Relaxed crystal structures

Li3CrCl6 (C2/m), relaxed in r2SCAN+U:
{"group": "C2/m", "cell": {"a": 6.456, "b": 10.93, "c": 6.126, "beta": 112.43}, "sites": [["Cr", "2a", 0, 0, 0], ["Li", "2d", 0, 0.5, 0.5], ["Li", "4h", 0, 0.1549, 0.5], ["Cl", "4i", 0.772, 0, 0.2221], ["Cl", "8j", 0.2295, 0.1521, 0.2568]]}

BaCrCl4 (I4/mcm), relaxed in r2SCAN+U:
{"group": "I4/mcm", "cell": {"a": 7.188, "c": 13.325}, "sites": [["Ba", "4a", 0, 0, 0.25], ["Cr", "4d", 0, 0.5, 0], ["Cl", "16l", 0.1685, 0.6685, 0.1243]]}

AlCrCl6 (R3), relaxed in r2SCAN+U:
{"group": "R3", "cell": {"a": 5.995, "c": 18.144}, "sites": [["Cr", "3a", 0, 0, 0.3333], ["Al", "3a", 0, 0, 0.6665], ["Cl", "9b", 0.3605, 0.0042, 0.0732], ["Cl", "9b", 0.6433, 0.0038, 0.9266]]}

SrCrCl4 (I4/mcm), relaxed in r2SCAN+U:
{"group": "I4/mcm", "cell": {"a": 6.917, "c": 12.997}, "sites": [["Sr", "4a", 0, 0, 0.25], ["Cr", "4d", 0, 0.5, 0], ["Cl", "16l", 0.1752, 0.6752, 0.1275]]}

BeCrCl4 (P42/mcm), relaxed in r2SCAN+U:
{"group": "P4_2/mcm", "cell": {"a": 5.322, "c": 12.011}, "sites": [["Cr", "2a", 0, 0, 0], ["Be", "2b", 0, 0, 0.25], ["Cl", "8o", 0.2114, 0.2114, 0.1448]]}
